Relaxed point defects in SnSi2O6 (C2/c)

Each is one defect in a periodic cell, named by the atoms that it adds and removes. Nearby atoms may have rearranged, and its site needn't be the most stable one. Unless it was free, the lattice is the bulk crystal's, which may come from another functional.

One interstitial Co atom (CoO48Si16Sn8, charge +3, atomic moments summing to 3.9 μB), loosely relaxed in r2SCAN:
73
Lattice="-9.7028 0 0.0062 -1.7914 8.9182 5.0464 1.7914 8.9182 -5.0464" pbc="T T T"
O -4.584 8.893 -4.877
O -7.072 8.117 -4.271
Si -1.569 8.155 -3.879
Sn 1.347 9.927 -3.804
Si -5.435 8.165 -3.725
O -5.034 6.641 -3.514
O -0.215 11.077 -3.505
O 0.067 8.114 -3.333
O -2.423 8.898 -2.738
O -5.43 8.996 -2.355
O -0.551 4.577 -2.3
O -0.564 13.411 -2.288
O -7.962 6.614 -1.877
O -3.06 5.081 -1.781
O -7.93 9.486 -1.817
O -3.043 14.05 -1.744
O -2.865 11.248 -1.511
Si -7.3 5.168 -1.35
Si -7.285 14.155 -1.387
Sn -4.364 3.493 -1.262
Si -2.471 9.706 -1.342
Sn -4.445 12.407 -1.277
Si -1.52 5.232 -1.153
Sn 0.373 8.025 -1.208
Si -6.36 9.667 -1.212
Si -1.505 14.082 -1.189
O -5.95 2.341 -1.038
O -1.098 6.761 -0.951
O -5.982 11.202 -1
O -5.763 5.136 -0.794
O -5.748 14 -0.758
O -0.901 9.596 -0.749
O -0.834 15.531 -0.676
O -8.246 4.515 -0.244
O -3.402 8.977 -0.237
O -8.258 13.521 -0.229
O -1.462 4.399 0.224
O -6.319 8.819 0.155
O -1.451 13.488 0.355
O -3.969 3.859 0.745
O -8.806 8.325 0.743
O -3.964 12.771 0.734
O -8.594 2.167 0.945
O -3.737 6.63 1.04
O -8.623 11.14 0.965
O -3.757 15.545 0.98
Si -8.137 12.635 1.115
Si -8.192 3.704 1.174
Si -3.359 8.181 1.161
Sn -0.445 9.934 1.241
Co -10.137 15.224 1.248
Si -2.41 3.698 1.332
Sn -5.301 5.446 1.255
Si -7.234 8.184 1.331
Sn -5.298 14.351 1.253
Si -2.46 12.632 1.39
O -6.855 6.637 1.488
O -1.973 11.135 1.523
O -1.787 8.325 1.747
O -6.633 3.86 1.762
O -6.634 12.775 1.772
O -9.147 13.481 2.156
O -9.14 4.39 2.291
O -4.274 8.847 2.318
O -7.191 9.007 2.713
O -9.695 9.6 3.237
O -9.495 6.764 3.44
O -4.621 11.202 3.516
Sn -10.966 8.029 3.696
Si -4.237 9.665 3.701
Si -8.126 9.715 3.828
O -2.665 9.485 4.307
O -5.16 8.965 4.832

One interstitial Co atom (CoO48Si16Sn8, charge +1, atomic moments summing to 2 μB), loosely relaxed in r2SCAN:
73
Lattice="-9.7028 0 0.0062 -1.7914 8.9182 5.0464 1.7914 8.9182 -5.0464" pbc="T T T"
O -4.541 8.869 -4.85
O -7.04 8.251 -4.289
Si -1.567 8.165 -3.856
Sn 1.345 9.934 -3.79
Si -5.447 8.165 -3.717
O -5.037 6.637 -3.513
O -0.205 11.104 -3.493
O 0.025 8.254 -3.284
O -2.474 8.867 -2.723
O -0.553 4.542 -2.348
O -5.422 8.969 -2.325
O -0.549 13.471 -2.349
O -3.055 5.071 -1.787
O -7.914 9.511 -1.785
O -3.045 14.016 -1.77
O -7.839 6.652 -1.717
O -2.876 11.21 -1.544
Sn -4.39 3.492 -1.264
Si -7.312 5.162 -1.33
Si -2.466 9.681 -1.334
Sn -4.415 12.411 -1.264
Si -7.307 14.129 -1.326
Si -1.495 5.208 -1.201
Sn 0.418 7.975 -1.215
Si -6.351 9.662 -1.194
Si -1.489 14.079 -1.193
O -5.931 2.292 -0.989
O -1.092 6.738 -0.982
O -5.941 11.19 -0.994
O -5.757 5.096 -0.755
O -0.959 15.566 -0.796
O -0.905 9.554 -0.738
O -5.748 13.991 -0.739
O -8.254 4.548 -0.179
O -3.407 8.991 -0.211
O -8.251 13.464 -0.18
O -1.446 4.377 0.179
O -6.315 8.836 0.189
O -1.457 13.249 0.198
O -3.955 3.855 0.736
O -3.964 12.748 0.739
O -8.802 8.291 0.76
O -8.601 11.079 0.95
O -8.598 2.185 0.971
O -3.763 6.639 0.99
O -3.765 15.554 0.988
Si -8.202 3.718 1.207
Si -3.359 8.173 1.175
Si -8.176 12.598 1.182
Si -2.393 3.718 1.313
Sn -5.297 5.431 1.261
Si -7.236 8.173 1.344
Sn -0.446 9.896 1.255
Si -2.421 12.593 1.338
Sn -5.298 14.339 1.26
Co -10.143 15.459 1.269
O -6.831 6.64 1.529
O -1.999 11.073 1.573
O -6.639 3.856 1.784
O -1.794 8.289 1.759
O -6.633 12.75 1.78
O -9.148 4.38 2.339
O -4.28 8.834 2.331
O -9.14 13.26 2.318
O -7.19 8.989 2.731
O -9.693 9.555 3.257
O -9.502 6.741 3.499
O -4.658 11.189 3.508
Sn -11.014 7.974 3.735
Si -4.246 9.662 3.714
Si -8.132 9.681 3.852
O -2.683 9.51 4.305
O -5.176 8.97 4.845

One interstitial Co atom (CoO48Si16Sn8, charge +2, atomic moments summing to 2.9 μB), loosely relaxed in r2SCAN:
73
Lattice="-9.7028 0 0.0062 -1.7914 8.9182 5.0464 1.7914 8.9182 -5.0464" pbc="T T T"
O -4.563 8.89 -4.865
O -7.061 8.195 -4.277
Si -1.576 8.175 -3.876
Sn 1.345 9.947 -3.801
Si -5.437 8.173 -3.722
O -5.042 6.643 -3.526
O -0.213 11.101 -3.509
O 0.048 8.194 -3.323
O -2.45 8.896 -2.736
O -0.56 4.549 -2.332
O -5.421 8.986 -2.339
O -0.552 13.452 -2.33
O -3.061 5.088 -1.789
O -7.921 6.615 -1.833
O -7.919 9.501 -1.81
O -3.038 14.038 -1.768
O -2.863 11.237 -1.528
Si -7.315 5.15 -1.357
Si -7.299 14.143 -1.352
Sn -4.383 3.502 -1.271
Si -2.464 9.702 -1.34
Sn -4.422 12.42 -1.273
Si -1.507 5.222 -1.19
Sn 0.407 8.002 -1.208
Si -6.352 9.674 -1.207
Si -1.492 14.075 -1.191
O -5.939 2.317 -1.018
O -1.09 6.754 -0.991
O -5.958 11.206 -1.01
O -5.768 5.119 -0.778
O -0.896 9.574 -0.75
O -5.745 14.005 -0.754
O -0.886 15.544 -0.73
O -8.255 4.544 -0.209
O -3.402 8.994 -0.229
O -8.247 13.48 -0.204
O -1.455 4.4 0.195
O -6.32 8.841 0.169
O -1.458 13.351 0.265
O -3.964 3.865 0.732
O -3.97 12.761 0.733
O -8.805 8.308 0.753
O -8.586 11.088 0.94
O -8.594 2.186 0.962
O -3.753 6.647 1.004
O -3.761 15.561 0.981
Si -8.195 3.725 1.19
Sn -5.298 5.446 1.25
Si -3.362 8.186 1.161
Sn -0.443 9.936 1.242
Si -8.154 12.605 1.15
Co -0.45 15.444 1.239
Si -2.404 3.721 1.313
Si -7.232 8.184 1.335
Sn -5.297 14.349 1.251
Si -2.44 12.609 1.35
O -6.841 6.646 1.503
O -2.001 11.093 1.543
O -1.787 8.312 1.739
O -6.634 3.866 1.771
O -6.623 12.76 1.767
O -9.138 13.322 2.247
O -9.144 4.398 2.313
O -4.274 8.85 2.322
O -7.192 8.997 2.722
O -9.697 9.578 3.243
O -9.505 6.756 3.486
O -4.638 11.208 3.51
Sn -11.001 8.009 3.699
Si -4.243 9.677 3.703
Si -8.13 9.702 3.836
O -2.676 9.506 4.305
O -5.174 8.983 4.832
